Relaxed structures from a DFT study of O3 adsorbed on bare Ru(0001)

They can include metastable forms and reference structures, such as a clean host or a free molecule. Learned potentials proposed many of the starting structures, and made any amorphous part.

A slab (O3Ru64), relaxed in r2SCAN+rVV10 with the first 32 atoms held:
67
Lattice="10.788 0 0 -5.394 9.3427 0 0 0 23" pbc="T T F"
Ru 0 1.557 5
Ru 2.697 1.557 5
Ru 5.394 1.557 5
Ru 8.091 1.557 5
Ru -1.349 3.893 5
Ru 1.349 3.893 5
Ru 4.045 3.893 5
Ru 6.743 3.893 5
Ru -2.697 6.229 5
Ru 0 6.229 5
Ru 2.697 6.229 5
Ru 5.394 6.229 5
Ru -4.045 8.564 5
Ru -1.349 8.564 5
Ru 1.349 8.564 5
Ru 4.045 8.564 5
Ru 1.349 0.779 7.126
Ru 4.045 0.779 7.126
Ru 6.743 0.779 7.126
Ru 9.44 0.779 7.126
Ru 0 3.114 7.126
Ru 2.697 3.114 7.126
Ru 5.394 3.114 7.126
Ru 8.091 3.114 7.126
Ru -1.349 5.45 7.126
Ru 1.349 5.45 7.126
Ru 4.045 5.45 7.126
Ru 6.743 5.45 7.126
Ru -2.697 7.786 7.126
Ru 0 7.786 7.126
Ru 2.697 7.786 7.126
Ru 5.394 7.786 7.126
Ru 8.1 1.548 9.246
Ru -0.005 1.557 9.229
Ru 2.711 1.559 9.246
Ru 5.409 1.561 9.231
Ru -1.332 3.884 9.246
Ru 1.351 3.883 9.226
Ru 6.746 3.893 9.248
Ru -2.69 6.223 9.241
Ru 0.008 6.229 9.244
Ru 2.699 6.23 9.245
Ru -4.036 8.553 9.248
Ru 1.352 8.568 9.247
Ru 4.058 8.564 9.249
Ru 4.054 3.879 9.252
Ru 5.412 6.227 9.251
Ru -1.341 8.564 9.25
Ru 1.37 0.715 11.349
Ru 6.73 0.779 11.292
Ru 9.449 0.767 11.288
Ru -0.017 3.1 11.342
Ru 5.399 3.099 11.29
Ru 8.071 3.112 11.291
Ru 2.702 3.18 11.344
Ru -1.377 5.471 11.285
Ru 1.376 5.473 11.345
Ru 4.085 5.476 11.282
Ru 6.758 5.455 11.288
Ru 0.048 7.756 11.289
Ru 2.703 7.798 11.293
Ru 5.354 7.763 11.295
Ru 4.022 0.771 11.363
Ru -2.679 7.826 11.368
O 2.715 0.012 12.696
O 1.848 4.197 12.941
O 0.573 3.509 13.156

A slab (O3Ru64), relaxed in r2SCAN+rVV10 with the first 32 atoms held:
67
Lattice="10.788 0 0 -5.394 9.3427 0 0 0 23" pbc="T T F"
Ru 0 1.557 5
Ru 2.697 1.557 5
Ru 5.394 1.557 5
Ru 8.091 1.557 5
Ru -1.349 3.893 5
Ru 1.349 3.893 5
Ru 4.045 3.893 5
Ru 6.743 3.893 5
Ru -2.697 6.229 5
Ru 0 6.229 5
Ru 2.697 6.229 5
Ru 5.394 6.229 5
Ru -4.045 8.564 5
Ru -1.349 8.564 5
Ru 1.349 8.564 5
Ru 4.045 8.564 5
Ru 1.349 0.779 7.126
Ru 4.045 0.779 7.126
Ru 6.743 0.779 7.126
Ru 9.44 0.779 7.126
Ru 0 3.114 7.126
Ru 2.697 3.114 7.126
Ru 5.394 3.114 7.126
Ru 8.091 3.114 7.126
Ru -1.349 5.45 7.126
Ru 1.349 5.45 7.126
Ru 4.045 5.45 7.126
Ru 6.743 5.45 7.126
Ru -2.697 7.786 7.126
Ru 0 7.786 7.126
Ru 2.697 7.786 7.126
Ru 5.394 7.786 7.126
Ru -0.012 1.565 9.238
Ru 5.393 1.559 9.242
Ru 1.346 3.888 9.222
Ru 6.749 3.89 9.245
Ru -2.698 6.23 9.242
Ru 0.015 6.229 9.249
Ru -1.343 8.562 9.249
Ru 1.356 8.552 9.249
Ru 4.05 8.571 9.222
Ru 8.111 1.548 9.258
Ru 2.707 1.562 9.271
Ru -1.33 3.882 9.258
Ru 4.056 3.879 9.257
Ru 2.687 6.235 9.275
Ru 5.412 6.228 9.256
Ru -4.044 8.555 9.271
Ru 4.033 0.792 11.298
Ru 6.736 0.803 11.278
Ru 5.399 3.102 11.296
Ru 8.095 3.114 11.29
Ru -1.37 5.446 11.277
Ru 4.096 5.423 11.273
Ru 6.757 5.455 11.296
Ru -2.712 7.792 11.298
Ru 0.038 7.766 11.296
Ru 1.433 0.733 11.365
Ru 9.419 0.814 11.406
Ru -0.038 3.118 11.406
Ru 2.806 3.09 11.356
Ru 1.354 5.545 11.358
Ru 2.621 7.737 11.357
Ru 5.472 7.705 11.355
O 1.442 3.96 12.505
O 4.036 8.455 12.504
O 0.102 1.501 12.585

A slab (O3Ru64), relaxed in r2SCAN+rVV10 with the first 32 atoms held:
67
Lattice="10.788 0 0 -5.394 9.3427 0 0 0 23" pbc="T T F"
Ru 0 1.56 5
Ru 2.7 1.56 5
Ru 5.39 1.56 5
Ru 8.09 1.56 5
Ru -1.35 3.89 5
Ru 1.35 3.89 5
Ru 4.04 3.89 5
Ru 6.74 3.89 5
Ru -2.7 6.23 5
Ru 0 6.23 5
Ru 2.7 6.23 5
Ru 5.39 6.23 5
Ru -4.04 8.56 5
Ru -1.35 8.56 5
Ru 1.35 8.56 5
Ru 4.04 8.56 5
Ru 1.35 0.78 7.13
Ru 4.04 0.78 7.13
Ru 6.74 0.78 7.13
Ru 9.44 0.78 7.13
Ru 0 3.11 7.13
Ru 2.7 3.11 7.13
Ru 5.39 3.11 7.13
Ru 8.09 3.11 7.13
Ru -1.35 5.45 7.13
Ru 1.35 5.45 7.13
Ru 4.04 5.45 7.13
Ru 6.74 5.45 7.13
Ru -2.7 7.79 7.13
Ru 0 7.79 7.13
Ru 2.7 7.79 7.13
Ru 5.39 7.79 7.13
Ru -1.34 3.874 9.232
Ru 1.348 3.877 9.229
Ru 4.045 3.89 9.248
Ru 6.752 3.892 9.243
Ru -2.682 6.224 9.24
Ru 0.009 6.221 9.244
Ru -4.053 8.565 9.245
Ru -1.341 8.56 9.241
Ru 4.054 8.564 9.234
Ru 5.398 1.542 9.259
Ru 0.008 1.552 9.255
Ru 2.704 1.552 9.262
Ru 8.091 1.551 9.255
Ru 2.698 6.226 9.256
Ru 5.4 6.232 9.26
Ru 1.356 8.562 9.253
Ru 1.335 0.79 11.3
Ru 4.063 0.806 11.298
Ru 6.744 0.837 11.31
Ru 9.431 0.758 11.29
Ru 0.011 3.113 11.286
Ru 2.678 3.149 11.293
Ru 5.394 3.121 11.291
Ru 8.079 3.103 11.287
Ru -1.391 5.44 11.345
Ru 4.082 5.422 11.299
Ru 6.722 5.445 11.293
Ru -2.652 7.805 11.317
Ru 5.361 7.786 11.29
Ru 1.399 5.442 11.374
Ru 2.673 7.784 11.361
Ru -0.053 7.82 11.481
O 1.39 6.974 12.658
O -1.504 7.469 13.018
O -1.524 6.028 13.205

A slab (O3Ru64), relaxed in rev-vdW-DF2 with the first 32 atoms held:
67
Lattice="10.8452 0 0 -5.4226 9.3922 0 0 0 23.1219" pbc="T T F"
Ru 0 1.565 5.027
Ru 2.711 1.565 5.027
Ru 5.423 1.565 5.027
Ru 8.134 1.565 5.027
Ru -1.356 3.914 5.027
Ru 1.356 3.914 5.027
Ru 4.066 3.914 5.027
Ru 6.779 3.914 5.027
Ru -2.711 6.262 5.027
Ru 0 6.262 5.027
Ru 2.711 6.262 5.027
Ru 5.423 6.262 5.027
Ru -4.066 8.609 5.027
Ru -1.356 8.609 5.027
Ru 1.356 8.609 5.027
Ru 4.066 8.609 5.027
Ru 1.356 0.783 7.164
Ru 4.066 0.783 7.164
Ru 6.779 0.783 7.164
Ru 9.49 0.783 7.164
Ru 0 3.131 7.164
Ru 2.711 3.131 7.164
Ru 5.423 3.131 7.164
Ru 8.134 3.131 7.164
Ru -1.356 5.479 7.164
Ru 1.356 5.479 7.164
Ru 4.066 5.479 7.164
Ru 6.779 5.479 7.164
Ru -2.711 7.827 7.164
Ru 0 7.827 7.164
Ru 2.711 7.827 7.164
Ru 5.423 7.827 7.164
Ru -0.012 1.573 9.287
Ru 2.719 1.57 9.318
Ru 5.421 1.566 9.29
Ru 8.152 1.556 9.306
Ru -1.338 3.903 9.306
Ru 1.352 3.909 9.273
Ru 4.075 3.901 9.303
Ru 6.783 3.911 9.294
Ru -2.712 6.263 9.29
Ru 0.013 6.262 9.297
Ru 2.701 6.268 9.322
Ru 5.438 6.261 9.302
Ru -4.067 8.601 9.318
Ru -1.351 8.607 9.298
Ru 1.362 8.599 9.297
Ru 4.07 8.616 9.273
Ru 6.77 0.807 11.34
Ru -1.38 5.475 11.34
Ru 4.115 5.452 11.334
Ru 1.437 0.736 11.424
Ru 4.054 0.793 11.357
Ru 2.817 3.108 11.414
Ru 5.427 3.119 11.355
Ru 8.136 3.13 11.352
Ru 6.791 5.482 11.355
Ru 1.358 5.571 11.417
Ru 5.496 7.747 11.414
Ru -2.726 7.834 11.357
Ru 0.034 7.808 11.356
Ru 2.634 7.78 11.417
Ru 9.466 0.816 11.467
Ru -0.04 3.135 11.467
O 1.447 3.981 12.574
O 4.055 8.498 12.574
O 0.1 1.508 12.652

A slab (O3Ru64), relaxed in vdW-DF2 with the first 32 atoms held:
67
Lattice="11.1785 0 0 -5.5893 9.6809 0 0 0 23.8326" pbc="T T F"
Ru 0 1.613 5.181
Ru 2.795 1.613 5.181
Ru 5.589 1.613 5.181
Ru 8.384 1.613 5.181
Ru -1.398 4.034 5.181
Ru 1.398 4.034 5.181
Ru 4.191 4.034 5.181
Ru 6.987 4.034 5.181
Ru -2.795 6.455 5.181
Ru 0 6.455 5.181
Ru 2.795 6.455 5.181
Ru 5.589 6.455 5.181
Ru -4.191 8.874 5.181
Ru -1.398 8.874 5.181
Ru 1.398 8.874 5.181
Ru 4.191 8.874 5.181
Ru 1.398 0.807 7.384
Ru 4.191 0.807 7.384
Ru 6.987 0.807 7.384
Ru 9.782 0.807 7.384
Ru 0 3.227 7.384
Ru 2.795 3.227 7.384
Ru 5.589 3.227 7.384
Ru 8.384 3.227 7.384
Ru -1.398 5.647 7.384
Ru 1.398 5.647 7.384
Ru 4.191 5.647 7.384
Ru 6.987 5.647 7.384
Ru -2.795 8.068 7.384
Ru 0 8.068 7.384
Ru 2.795 8.068 7.384
Ru 5.589 8.068 7.384
Ru 1.389 4.027 9.55
Ru 4.193 8.883 9.55
Ru -0.018 1.623 9.566
Ru 2.799 1.62 9.609
Ru 5.585 1.614 9.572
Ru 8.402 1.602 9.589
Ru -1.379 4.022 9.589
Ru 4.199 4.017 9.588
Ru 6.991 4.03 9.579
Ru -2.798 6.456 9.572
Ru 0.014 6.455 9.584
Ru 2.779 6.462 9.61
Ru 5.606 6.455 9.588
Ru -4.196 8.866 9.608
Ru -1.394 8.871 9.584
Ru 1.403 8.86 9.584
Ru 4.177 0.819 11.707
Ru 6.978 0.836 11.682
Ru 5.592 3.208 11.701
Ru 8.39 3.222 11.696
Ru -1.429 5.637 11.682
Ru 4.246 5.614 11.673
Ru 7.002 5.652 11.701
Ru 0.038 8.044 11.705
Ru -2.814 8.072 11.707
Ru 1.505 0.742 11.786
Ru 9.739 0.85 11.827
Ru -0.061 3.24 11.827
Ru 2.93 3.192 11.772
Ru 1.397 5.758 11.771
Ru 2.697 8.009 11.771
Ru 5.686 7.965 11.772
O 1.506 4.104 12.906
O 4.183 8.742 12.906
O 0.123 1.541 12.992
